Relaxed structures from a DFT study of the reaction Si-CH3 + H2 → Si-H + CH4 of one molecule with one Si-CH3 bond in porous organosilicate glass (SiCOH) with two methyl groups to three Si (modelled as Si27C18O45H54)

They can include metastable forms, forms that only their symmetry keeps from distorting, and reference structures, such as a clean host or a free molecule. Many lattices were held, and may come from another functional. Learned potentials proposed many of the starting structures, and made any amorphous part.

A cell of the film after the reaction, with the volatile product taken out (17 C, 52 H, 45 O and 27 Si atoms), relaxed in r2SCAN+rVV10:
141
Lattice="12.8993 0.5674 -0.1927 0.5635 13.8189 0.6323 -0.2116 0.6282 13.1266" pbc="T T T"
H 8.037 2.673 0.001
O 11.912 9.396 0.295
Si 10.815 10.595 0.353
O 0.774 2.922 0.544
H 3.81 0.417 0.726
C 7.503 2.081 0.751
O 10.184 6.741 0.753
H 6.489 2.478 0.853
O 0.974 12.276 0.888
Si 8.09 14.126 0.913
O 6.959 10.658 1.141
O 9.57 13.498 1.173
O 2.001 6.093 1.342
H 8.019 2.223 1.707
O 0.749 0.601 1.775
O 10.939 11.343 1.781
O 7.011 13.254 1.768
Si 0.47 2.176 1.936
H 4.254 11.785 1.96
O 12.453 6.628 2.09
O 11.829 3.036 2.177
Si 10.829 6.634 2.241
Si 6.673 11.75 2.312
Si 0.65 12.935 2.34
Si 10.58 12.86 2.255
O 11.94 13.718 2.307
H 0.991 8.8 2.465
Si 1.102 6.38 2.668
C 4.916 11.657 2.824
O 10.395 5.184 2.867
H 10.626 8.963 2.998
O 1.447 2.763 3.094
C 10.239 7.993 3.325
C 1.307 8.107 3.252
H 9.146 8.051 3.326
H 4.698 10.683 3.274
Si 11.183 3.888 3.406
H 2.349 8.322 3.506
O 7.68 11.409 3.547
H 2.33 11.564 3.493
H 4.683 12.432 3.561
H 0.7 10.918 3.701
C 1.288 11.841 3.667
O 9.91 12.833 3.722
H 7.144 2.812 3.773
O 1.565 5.325 3.825
H 0.696 8.297 4.14
H 5.543 2.199 4.223
O 10.154 2.959 4.222
Si 1.14 3.837 4.284
O 12.427 4.343 4.368
H 10.568 7.822 4.356
C 6.537 2.452 4.608
Si 8.633 12.247 4.567
H 1.217 12.321 4.646
H 12.522 1.116 4.749
H 11.8 13.774 4.979
O 7.761 13.502 5.12
H 2.329 0.424 5.234
H 6.419 3.281 5.314
Si 7.317 1.003 5.431
Si 10.328 1.923 5.481
H 9.791 10.318 5.54
O 1.947 3.448 5.612
C 12.164 14.465 5.743
O 8.889 1.248 5.753
C 9.245 11.182 5.929
H 3.851 0.95 5.976
C 2.788 0.771 6.166
H 8.42 10.817 6.548
H 9.923 11.752 6.574
H 12.424 13.898 6.642
O 6.585 0.687 6.847
Si 1.963 2.298 6.775
O 10.723 2.791 6.792
H 12.222 5.477 6.852
O 0.429 1.968 7.192
H 3.277 13.785 7.537
Si 12.011 3.195 7.694
C 12.158 5.022 7.846
O 2.721 2.951 8.051
H 8.01 3.22 8.072
Si 6.531 1.269 8.362
H 11.29 5.45 8.359
O 5.15 2.097 8.539
H 0.152 4.728 8.608
H 11.773 12.339 8.562
H 8.907 1.848 8.716
C 7.949 2.372 8.761
O 11.79 2.474 9.138
Si 3.768 2.586 9.233
H 10.158 12.311 9.302
C 11.186 12.668 9.425
H 11.176 13.763 9.427
H 4.393 4.913 9.649
H 7.824 2.765 9.776
O 7.076 13.794 9.987
O 3.153 1.353 10.104
C 4.056 4.077 10.27
H 9.295 6.032 10.408
Si 11.985 2.682 10.729
H 3.139 4.385 10.783
O 12.79 4.092 10.942
O 12.22 10.417 10.876
H 4.826 3.894 11.027
Si 11.928 12.027 10.973
H 3.495 7.295 11.147
H 9.72 3.479 11.249
H 8.327 7.247 11.258
H 9.846 1.719 11.432
C 8.997 6.393 11.397
O 0.023 0.945 11.526
O 0.436 12.201 11.493
Si 6.841 13.429 11.534
C 10.366 2.669 11.603
O 11.26 8.089 11.66
O 7.483 11.972 11.813
H 8.43 5.601 11.897
O 5.271 13.374 11.906
O 1.127 5.613 12.143
Si 12.248 9.304 12.055
Si 3.941 14.293 12.087
C 3.486 7.206 12.237
O 10.917 12.245 12.253
O 2.714 13.243 12.26
Si 0.039 4.461 12.442
Si 10.45 6.882 12.404
H 4.145 6.379 12.516
O 0.846 8.214 12.502
H 7.014 9.564 12.456
Si 1.119 13.28 12.478
O 7.555 14.57 12.453
O 11.49 5.644 12.613
H 10.496 2.785 12.685
H 3.899 8.128 12.656
H 4.372 2.254 12.822
C 3.503 1.594 12.912
Si 1.786 6.929 12.855
H 2.611 2.227 12.973
Si 7.57 10.823 12.956
O 9.13 10.589 13.325

A cell of the film after the gas was taken out (18 C, 54 H, 45 O and 27 Si atoms), relaxed in r2SCAN+rVV10:
144
Lattice="12.8993 0.5674 -0.1927 0.5635 13.8189 0.6323 -0.2116 0.6282 13.1266" pbc="T T T"
H 8.205 2.734 0.007
Si 7.642 0.37 0.188
O 0.874 2.934 0.435
H 3.891 0.455 0.595
O 10.19 6.695 0.553
C 7.659 2.123 0.733
H 6.653 2.535 0.849
O 1.131 12.325 0.782
O 7.049 10.711 0.996
O 9.675 13.516 1.034
O 1.978 6.117 1.224
O 11.035 11.354 1.649
O 0.844 0.64 1.704
H 8.177 2.214 1.693
O 7.12 13.302 1.653
Si 0.547 2.215 1.837
H 4.357 11.831 1.841
O 11.895 3.068 2.045
O 12.424 6.687 1.964
Si 10.799 6.635 2.062
Si 10.685 12.876 2.116
Si 6.779 11.791 2.177
Si 0.766 12.966 2.231
O 12.05 13.728 2.163
H 0.98 8.857 2.283
Si 1.074 6.44 2.537
O 10.402 5.182 2.705
C 5.024 11.704 2.701
H 10.478 8.968 2.765
O 1.494 2.835 3.003
H 9.026 8.005 3.061
C 10.119 7.989 3.098
C 1.279 8.177 3.087
H 4.806 10.734 3.157
Si 11.216 3.91 3.264
H 2.317 8.393 3.358
O 7.791 11.432 3.405
H 2.438 11.591 3.388
H 4.797 12.484 3.435
H 0.806 10.948 3.593
C 1.396 11.87 3.56
O 10.015 12.866 3.585
H 7.299 2.833 3.66
O 1.541 5.41 3.713
H 0.653 8.388 3.96
H 5.688 2.213 4.062
O 10.205 2.963 4.082
H 10.418 7.853 4.143
Si 1.152 3.916 4.179
O 12.437 4.393 4.242
Si 8.745 12.259 4.43
C 6.671 2.463 4.474
H 1.325 12.35 4.539
H 12.628 1.183 4.601
H 11.924 13.817 4.846
O 7.869 13.499 5.013
H 2.414 0.554 5.074
H 6.534 3.285 5.185
Si 7.429 1.009 5.31
Si 10.421 1.945 5.351
H 9.965 10.348 5.353
O 1.955 3.558 5.518
O 9.003 1.235 5.641
C 12.283 14.516 5.605
H 3.932 1.1 5.811
C 9.377 11.173 5.767
C 2.875 0.893 6.008
H 8.557 10.75 6.354
H 10.02 11.743 6.446
H 12.563 13.954 6.502
O 6.685 0.724 6.726
Si 2.026 2.388 6.66
O 10.805 2.833 6.652
H 12.286 5.529 6.764
O 0.507 2.017 7.097
H 3.392 13.89 7.363
Si 12.075 3.235 7.579
C 12.211 5.062 7.751
O 2.791 3.033 7.935
H 8.046 3.347 7.871
Si 6.623 1.36 8.219
H 11.334 5.479 8.257
O 5.219 2.155 8.37
H 8.985 2.013 8.54
H 0.196 4.766 8.528
H 11.924 12.429 8.452
C 8.013 2.512 8.579
O 11.834 2.507 9.017
Si 3.856 2.651 9.097
H 10.3 12.399 9.172
C 11.33 12.74 9.317
H 11.331 13.835 9.348
H 4.505 4.972 9.52
H 7.882 2.926 9.586
O 7.211 13.923 9.886
O 3.249 1.418 9.973
C 4.173 4.133 10.14
H 9.535 5.865 10.215
Si 12.067 2.682 10.607
H 3.265 4.443 10.669
O 12.278 10.427 10.728
H 4.953 3.938 10.883
H 8.48 7.104 10.908
Si 12.04 12.045 10.857
O -0.008 3.513 11.021
H 3.638 7.377 11.129
H 7.401 9.167 11.101
H 9.806 3.465 11.166
C 9.156 6.281 11.153
H 9.947 1.707 11.337
O 0.105 0.926 11.362
O 0.57 12.161 11.414
Si 6.967 13.553 11.43
C 10.463 2.66 11.507
O 11.313 8.093 11.502
O 7.074 0.895 11.727
H 8.57 5.507 11.659
O 7.646 12.122 11.723
O 5.391 13.456 11.773
Si 12.304 9.307 11.9
H 5.852 9.543 11.861
O 1.245 5.604 12.009
Si 4.045 14.352 11.952
C 6.917 9.391 12.056
O 11.023 12.269 12.13
O 2.834 13.28 12.11
Si 10.533 6.855 12.224
C 3.568 7.24 12.212
Si 0.15 4.459 12.319
O 0.902 8.207 12.329
Si 1.242 13.286 12.354
O 11.61 5.663 12.488
H 4.214 6.402 12.492
H 10.606 2.768 12.589
H 4.46 2.302 12.71
Si 1.842 6.94 12.739
H 3.954 8.142 12.696
H 7.031 8.524 12.713
C 3.589 1.642 12.786
H 2.697 2.273 12.85
Si 7.656 10.897 12.794
O 9.209 10.62 13.187
O 11.766 10.022 13.272
Si 10.686 11.239 13.344
